Relaxed point defects in TiSi2 (Fddd)

Each is one defect in a periodic cell, named by the atoms that it adds and removes. Nearby atoms may have rearranged, and its site needn't be the most stable one. Unless it was free, the lattice is the bulk crystal's, which may come from another functional.

One interstitial O atom (OSi32Ti16), relaxed in r2SCAN with the lattice free:
49
Lattice="4.7693 8.2778 -0.0311 -9.5833 0.0262 0.0194 4.7743 -0.0355 8.54" pbc="T T T"
Si -1.569 2.622 0.78
Ti 0.606 1.006 1.042
Si -4.232 3.871 1.029
Ti 2.978 5.142 1.034
Ti -1.815 5.222 1.03
Si -4.212 6.51 1.048
Si 0.58 6.51 1.042
Si 2.999 7.828 1.044
Si -1.816 7.975 1.041
Ti -4.149 1.084 1.095
Si -6.597 2.392 1.075
Si 0.615 3.849 1.063
O -2.408 2.06 2.125
Si -0.584 0.249 3.222
Si -5.431 0.271 3.188
Si 1.782 1.728 3.176
Ti -0.667 3.036 3.156
Ti -5.421 3.114 3.208
Si 1.769 4.422 3.179
Si -3.045 4.57 3.176
Si -0.626 5.888 3.178
Si 4.165 5.887 3.171
Ti 1.769 7.175 3.189
Ti -3.024 7.256 3.186
Si -3.247 1.498 3.471
Ti 2.974 0.994 5.309
Si 0.555 2.336 5.303
Si -1.853 3.766 5.296
Si 2.953 3.796 5.3
Ti 0.564 5.145 5.307
Ti 5.359 5.144 5.313
Si -1.835 6.483 5.319
Si 2.976 6.483 5.319
Si 0.569 7.928 5.324
Si 5.373 7.934 5.324
Ti -1.796 0.977 5.392
Si -4.259 2.468 5.398
Si 4.218 1.616 7.393
Ti 1.755 3.107 7.398
Si -0.645 4.429 7.436
Si 4.159 4.434 7.435
Si 1.752 5.879 7.44
Si 6.563 5.88 7.441
Ti -0.631 7.219 7.446
Si -2.994 0.289 7.49
Si 1.811 0.319 7.495
Si -0.596 1.748 7.487
Ti -3.015 3.091 7.481
Ti 4.164 7.217 7.453

One interstitial Co atom (CoSi48Ti24), relaxed in r2SCAN with the lattice free:
73
Lattice="0 0 -8.5612 7.1933 -8.2544 12.8418 -0.0341 -16.5387 0" pbc="T T T"
Ti 0.571 -15.506 -7.462
Si 0.585 -1.743 -7.496
Si 1.777 -6.503 -5.369
Co 0.571 -15.506 -4.576
Ti 2.953 -15.488 -3.235
Ti 0.567 -11.351 -3.229
Si 2.953 -10.052 -3.247
Si 0.58 -8.581 -3.229
Ti 2.969 -7.229 -3.243
Si 0.596 -5.893 -3.229
Ti 0.609 -3.123 -3.229
Si 0.656 -17.012 -3.066
Si 0.487 -14 -3.066
Si 4.153 -20.355 -1.079
Ti 1.795 -13.423 -1.064
Si 1.76 -10.647 -1.089
Ti 4.127 -9.344 -1.098
Si 1.775 -7.961 -1.095
Si 4.145 -6.498 -1.08
Ti 1.8 -5.168 -1.083
Si 1.807 -2.382 -1.075
Si 1.778 -16.184 -1.037
Si 3.116 -14.106 0.948
Ti 2.995 -11.353 1.035
Si 2.97 -8.579 1.035
Ti 0.588 -7.237 1.048
Ti 2.969 -19.631 1.072
Si 2.986 -16.831 1.067
Si 0.592 -12.731 1.065
Si 0.579 -10.029 1.051
Si 2.986 -5.888 1.066
Si 0.598 -4.445 1.051
Si 2.124 -14.616 2.983
Si 6.557 -23.083 3.244
Si 6.562 -20.346 3.205
Si 4.183 -18.912 3.201
Ti 1.768 -17.592 3.197
Si 4.225 -16.231 3.2
Ti 4.242 -13.384 3.183
Si 1.784 -12.032 3.196
Si 4.179 -10.626 3.178
Ti 1.782 -9.294 3.182
Ti 6.575 -9.305 3.217
Si 4.149 -7.918 3.153
Ti 4.192 -5.16 3.202
Si 1.8 -3.859 3.196
Si 5.254 -8.622 5.229
Si 5.349 -22.436 5.347
Si 2.972 -18.305 5.345
Si 5.383 -16.84 5.347
Si 5.4 -14.15 5.315
Si 2.972 -12.71 5.329
Ti 5.375 -11.376 5.315
Si 2.993 -4.434 5.335
Ti 5.367 -19.636 5.352
Si 6.245 -8.112 7.263
Si 4.221 -14.811 7.433
Ti 6.568 -21.675 7.478
Si 6.57 -18.869 7.477
Ti 4.178 -17.569 7.482
Si 6.593 -16.225 7.472
Ti 6.588 -13.435 7.462
Si 4.191 -12.102 7.458
Si 6.585 -10.697 7.476
Si 5.364 -20.962 9.626
Si 5.377 -18.295 9.615
Ti 5.4 -15.5 9.599
Si 5.416 -12.676 9.594
Si 5.397 -10.018 9.61
Ti 5.417 -7.24 9.606
Si 6.595 -14.767 11.747
Ti 6.569 -17.56 11.759
Si 6.61 -12.082 11.753

One interstitial B atom (BSi48Ti24), relaxed in r2SCAN with the lattice free:
73
Lattice="0 0 -8.5445 7.1644 -8.2226 12.8167 -0.0234 -16.4656 0" pbc="T T T"
Ti 1.734 -17.51 -5.33
Si 1.773 -12.063 -5.342
Si 0.597 -14.089 -3.223
Ti 0.598 -11.327 -3.204
Si 2.966 -9.965 -3.165
Si 0.598 -8.545 -3.208
Si 0.61 -5.876 -3.213
Ti 0.587 -3.046 -3.234
Si 0.822 -16.62 -3.056
Ti 1.794 -13.385 -1.078
Si 1.79 -10.606 -1.062
Si 1.804 -7.937 -1.083
Ti 1.806 -5.157 -1.078
Si 1.826 -2.38 -1.102
Si 1.893 -16.141 -0.991
Ti 0.604 -15.44 1.037
Si 0.629 -1.733 1.006
Ti 2.98 -19.569 1.056
Si 3.012 -16.81 1.107
Si 2.992 -14.119 1.055
Si 0.588 -12.667 1.052
Ti 2.968 -11.355 1.061
Si 0.593 -10.001 1.069
Si 2.971 -8.551 1.054
Ti 0.61 -7.216 1.059
Si 3.003 -5.884 1.062
Si 0.617 -4.441 1.052
Si 5.156 -10.155 1.216
Si 4.174 -18.838 3.189
Si 4.189 -16.168 3.21
Si 1.796 -14.719 3.181
Ti 4.184 -13.389 3.194
Ti 1.791 -9.271 3.205
Si 4.176 -7.929 3.17
Si 1.798 -6.493 3.197
Ti 4.195 -5.152 3.194
Si 1.827 -3.838 3.198
Si 4.086 -10.633 3.281
Si 5.361 -22.333 5.324
Ti 5.368 -19.558 5.331
Si 3.007 -18.223 5.326
Si 5.385 -16.774 5.341
Ti 3.01 -15.419 5.333
Si 5.39 -14.108 5.325
Si 2.986 -12.655 5.327
Ti 5.374 -11.335 5.309
Si 5.372 -8.576 5.279
Ti 2.998 -7.206 5.328
Si 2.999 -4.425 5.335
Si 6.676 -10.763 7.3
Si 6.49 -7.768 7.3
Ti 6.564 -21.61 7.464
Si 4.18 -20.281 7.469
Si 6.566 -18.834 7.472
Ti 4.187 -17.504 7.477
Si 6.576 -16.164 7.472
Si 4.205 -14.711 7.475
Ti 6.579 -13.387 7.464
Si 4.182 -12.056 7.453
Ti 4.244 -9.265 7.487
Si 4.175 -6.471 7.47
B 6.583 -9.266 8.681
Si 5.368 -20.899 9.604
Si 5.38 -18.23 9.608
Ti 5.38 -15.447 9.613
Si 5.381 -12.686 9.594
Ti 5.414 -7.263 9.582
Si 6.562 -22.943 11.728
Si 6.562 -20.281 11.741
Ti 6.571 -17.499 11.746
Si 6.581 -14.716 11.741
Si 6.581 -12.054 11.728
Ti 6.583 -9.266 11.696

One interstitial N atom (NSi48Ti24), relaxed in r2SCAN with the lattice free:
73
Lattice="0 0 -8.589 7.1597 -8.2145 12.8834 -0.0259 -16.4517 0" pbc="T T T"
Si 0.573 -9.964 -7.53
N 0.572 -15.418 -5.766
Ti 1.717 -17.377 -5.381
Ti 1.769 -9.248 -5.379
Si 1.777 -6.463 -5.376
Ti 0.578 -11.306 -3.223
Si 2.954 -9.974 -3.231
Si 0.58 -8.528 -3.232
Ti 2.965 -7.187 -3.227
Si 0.589 -5.857 -3.232
Ti 0.591 -3.078 -3.223
Si 0.574 -16.753 -3.137
Si 0.569 -14.083 -3.137
Si 1.807 -16.169 -1.099
Ti 1.778 -13.358 -1.061
Si 1.763 -10.58 -1.08
Ti 4.153 -9.259 -1.084
Si 1.766 -7.919 -1.086
Si 4.17 -6.484 -1.078
Ti 1.789 -5.135 -1.09
Si 1.805 -2.368 -1.089
Ti 0.572 -15.418 0.944
Si 2.989 -16.763 1.046
Si 0.563 -12.586 1.045
Si 0.606 -1.799 1.045
Ti 2.963 -19.539 1.057
Si 3.01 -14.068 1.056
Ti 2.976 -11.285 1.061
Si 5.353 -9.978 1.085
Si 2.961 -8.511 1.063
Ti 0.585 -7.192 1.066
Ti 5.338 -7.181 1.116
Si 2.969 -5.859 1.062
Si 0.596 -4.421 1.059
Si 6.495 -22.881 3.195
Si 6.524 -20.231 3.205
Si 4.149 -18.785 3.199
Si 4.159 -16.115 3.216
Ti 4.176 -13.34 3.211
Si 1.768 -12.009 3.196
Si 4.163 -10.571 3.219
Ti 6.551 -9.241 3.234
Si 4.142 -7.912 3.22
Ti 4.168 -5.12 3.201
Si 1.782 -3.783 3.208
Si 1.914 -14.48 3.408
Si 5.314 -22.288 5.341
Si 2.958 -18.195 5.337
Ti 5.34 -19.511 5.352
Si 5.36 -16.74 5.356
Ti 2.991 -15.418 5.41
Si 5.368 -14.088 5.358
Si 2.976 -12.621 5.38
Ti 5.353 -11.314 5.356
Si 5.318 -8.531 5.351
Si 2.975 -4.399 5.353
Ti 6.586 -21.674 7.503
Si 4.153 -20.266 7.493
Si 6.546 -18.816 7.502
Ti 4.161 -17.479 7.495
Si 6.552 -16.136 7.507
Si 4.187 -14.687 7.514
Ti 6.56 -13.351 7.504
Si 4.166 -12.028 7.513
Si 6.56 -10.59 7.49
Si 6.415 -8.119 7.703
Si 5.344 -20.856 9.631
Si 5.354 -18.201 9.647
Ti 5.364 -15.412 9.656
Si 5.374 -12.625 9.653
Ti 6.539 -17.464 11.793
Si 6.563 -14.68 11.797
Si 6.565 -12.019 11.804

One interstitial C atom (CSi48Ti24), relaxed in r2SCAN with the lattice free:
73
Lattice="0 0 -8.576 7.1487 -8.2091 12.8639 -0.0082 -16.4252 0" pbc="T T T"
Ti 0.553 -15.477 -7.48
Si 0.583 -12.647 -7.511
Si 0.581 -9.968 -7.512
Ti 0.584 -7.185 -7.509
Si 0.585 -4.376 -7.489
Ti 1.712 -17.456 -5.39
Si 1.77 -12.015 -5.365
Si 1.774 -6.468 -5.359
Si 1.784 -3.814 -5.343
Si 0.626 -16.771 -3.185
Si 0.594 -14.055 -3.215
Ti 0.587 -11.296 -3.217
Si 2.96 -9.962 -3.216
Si 0.584 -8.518 -3.228
Si 0.586 -5.865 -3.209
Ti 0.603 -3.094 -3.189
Si 1.862 -2.366 -1.153
Si 4.162 -20.225 -1.071
Si 1.782 -16.124 -1.069
Ti 1.782 -13.343 -1.085
Si 4.131 -12.023 -1.08
Si 1.78 -10.571 -1.075
Si 1.768 -7.904 -1.087
Si 4.16 -6.455 -1.055
Ti 1.771 -5.121 -1.067
Si 0.653 -1.78 0.892
Si 2.947 -8.536 1.028
Si 5.35 -20.829 1.079
Ti 2.946 -19.496 1.077
Si 2.976 -16.731 1.072
Ti 5.349 -15.398 1.071
Si 2.957 -14.084 1.059
Si 5.342 -12.639 1.073
Ti 2.96 -11.307 1.07
Si 5.31 -9.922 1.103
Ti 5.341 -7.174 1.099
Si 2.959 -5.849 1.08
Si 4.082 -7.902 3.135
Si 4.168 -18.789 3.201
Si 4.156 -16.122 3.213
Si 1.805 -14.67 3.208
Si 6.54 -14.665 3.213
Ti 4.154 -13.351 3.203
Si 6.528 -12.018 3.22
Si 4.154 -10.57 3.219
Ti 1.778 -9.244 3.205
Ti 4.174 -5.147 3.221
Si 5.292 -8.488 5.18
Si 2.989 -18.157 5.316
Si 2.979 -12.61 5.347
Si 5.351 -22.318 5.375
Ti 5.352 -19.508 5.355
Si 5.355 -16.725 5.352
Ti 2.976 -15.387 5.358
Si 5.353 -14.046 5.353
Ti 5.383 -11.217 5.384
Ti 2.991 -7.198 5.365
Si 2.985 -4.419 5.368
C 6.546 -9.239 6.553
Ti 6.536 -21.552 7.503
Si 6.544 -18.781 7.497
Ti 4.159 -17.449 7.493
Si 6.541 -16.121 7.497
Si 4.166 -14.679 7.499
Ti 6.549 -13.351 7.503
Ti 4.224 -9.238 7.474
Si 6.428 -10.752 7.718
Si 6.665 -7.726 7.718
Si 5.353 -18.175 9.636
Ti 6.546 -9.239 11.721
Si 6.557 -22.885 11.796
Si 6.545 -20.238 11.789
Ti 6.542 -17.451 11.781

One interstitial F atom (FSi48Ti24), relaxed in r2SCAN with the lattice free:
73
Lattice="-0.0043 -0.0057 8.5403 -7.1999 8.2498 12.8085 -0.0327 -16.5393 -25.6098" pbc="T T T"
Si -0.59 -14.591 -18.203
Si -0.635 -12.055 -18.131
Si -1.874 -13.976 -15.991
Ti -1.827 -11.317 -16.004
Ti -0.606 -13.453 -13.892
Si -3.022 -12.113 -13.893
Si -0.623 -10.633 -13.864
Ti -3.019 -9.297 -13.879
Si -1.821 -12.709 -11.756
Ti -4.206 -11.405 -11.746
Si -1.826 -10.023 -11.739
Si -4.207 -8.587 -11.735
Si -3.029 -10.638 -9.615
Ti -5.435 -9.3 -9.616
Ti -0.627 -9.294 -9.6
Si -3.013 -7.953 -9.601
Si -5.359 -6.493 -9.598
Si -0.606 -6.503 -9.605
Si -4.219 -10.02 -7.487
Si -1.821 -8.569 -7.468
Ti -4.21 -7.236 -7.456
Si -6.584 -5.905 -7.487
Si -1.805 -5.905 -7.468
Si -6.594 -8.59 -7.428
Si -5.401 -7.963 -5.314
Si -0.621 -7.949 -5.338
Si -2.996 -6.511 -5.336
Ti -5.409 -5.165 -5.317
Ti -0.611 -5.149 -5.338
Si -3.012 -3.833 -5.322
Ti -1.812 -7.229 -3.195
Ti -6.546 -7.125 -3.182
Si -4.152 -5.859 -3.208
Si -6.609 -4.385 -3.191
Si -1.801 -4.416 -3.202
Ti -4.214 -3.084 -3.188
Ti -2.998 -5.157 -1.054
Si -5.423 -3.836 -1.062
Si -0.579 -3.837 -1.083
Si -3.015 -2.416 -1.066
Ti -5.421 -1.038 -1.061
Ti -0.57 -1.042 -1.071
F -0.914 0.064 0.723
Si -2.457 -0.725 0.776
Si -4.222 -4.482 1.081
Ti -1.802 -3.166 1.07
Ti -6.646 -3.128 1.078
Si -4.431 -1.929 1.143
Si -6.638 -0.31 1.07
Si -0.625 -2.262 3.171
Ti -3.034 -1.052 3.204
Si -5.428 0.314 3.195
Si -2.954 1.713 3.172
Si -5.477 -2.395 3.266
Si -0.499 0.339 3.35
Si -4.237 -0.338 5.32
Ti -6.612 1.022 5.335
Si -4.197 2.368 5.311
Si -6.644 -1.742 5.367
Si -1.812 -1.737 5.353
Ti -1.787 1.054 5.362
Si -3.131 0.421 7.366
Si -5.432 1.763 7.46
Ti -2.996 3.107 7.457
Si -5.401 4.444 7.462
Ti -4.243 1.043 9.6
Si -6.622 2.375 9.601
Si -4.212 3.854 9.59
Ti -6.598 5.182 9.59
Ti -5.392 3.081 11.72
Si -5.349 5.899 11.711
Si -6.592 3.748 13.868
Si -6.503 6.242 13.869

One interstitial Fe atom (FeSi48Ti24), relaxed in r2SCAN with the lattice free:
73
Lattice="0 0 -8.5664 7.1867 8.2569 12.8497 0.04 -16.5489 0" pbc="T T T"
Ti 0.625 -15.507 -7.483
Si 0.617 -10.036 -7.497
Ti 1.81 -9.312 -5.373
Si 1.79 -6.491 -5.377
Ti 1.754 -1.065 -5.378
Si 0.65 -14.156 -3.201
Si 3.028 -12.722 -3.208
Ti 0.644 -11.37 -3.208
Si 2.979 -10.037 -3.202
Si 0.613 -8.58 -3.223
Ti 2.962 -7.193 -3.223
Si 0.597 -5.896 -3.214
Ti 0.639 -3.117 -3.188
Si 0.619 -0.342 -3.156
Si 1.962 -2.425 -1.183
Ti 1.847 -13.449 -1.056
Si 1.825 -10.66 -1.056
Si 1.804 -7.952 -1.094
Ti 1.831 -5.18 -1.093
Si 1.823 0.294 -1.055
Si 4.196 4.427 -1.061
Si 0.958 -1.956 0.846
Si 2.987 -8.623 1.018
Si 0.641 -12.683 1.073
Ti 3.034 -11.387 1.08
Si 5.425 -10.007 1.127
Ti 0.622 -7.251 1.056
Ti 5.406 -7.232 1.095
Si 3.014 -5.914 1.051
Si 0.623 -4.525 1.075
Ti 3.082 -3.156 1.06
Si 3.065 -0.312 1.081
Ti 5.401 1.021 1.075
Si 3.017 2.373 1.075
Si 5.394 3.807 1.082
Si 4.083 -7.924 3.1
Si 1.833 -12.11 3.214
Si 4.222 -10.643 3.228
Si 6.616 -6.538 3.221
Ti 4.213 -5.169 3.19
Si 1.81 -3.84 3.206
Si 4.241 -2.397 3.189
Si 4.219 0.311 3.227
Si 1.808 1.773 3.223
Ti 4.197 3.1 3.227
Ti 6.596 7.228 3.268
Si 5.086 -8.393 5.129
Si 3.03 -4.435 5.334
Ti 5.422 -3.098 5.339
Si 3.057 -1.726 5.301
Si 5.421 -5.824 5.358
Si 5.427 -0.312 5.352
Ti 3.011 1.038 5.363
Si 5.403 2.334 5.356
Ti 5.42 5.158 5.367
Fe 6.596 7.228 6.133
Ti 4.291 -9.284 7.471
Si 4.234 -6.509 7.489
Ti 6.638 -5.157 7.496
Si 4.254 -3.858 7.473
Si 6.625 -2.391 7.494
Ti 4.235 -1.037 7.477
Si 6.606 0.298 7.494
Si 4.212 1.761 7.498
Ti 6.593 3.065 7.496
Si 6.707 -7.805 7.665
Si 6.524 5.712 7.665
Si 5.448 -4.453 9.635
Si 5.431 -1.769 9.627
Si 6.629 -3.842 11.777
Ti 6.616 -1.046 11.773
Si 6.602 1.75 11.777
Si 6.615 4.446 11.788
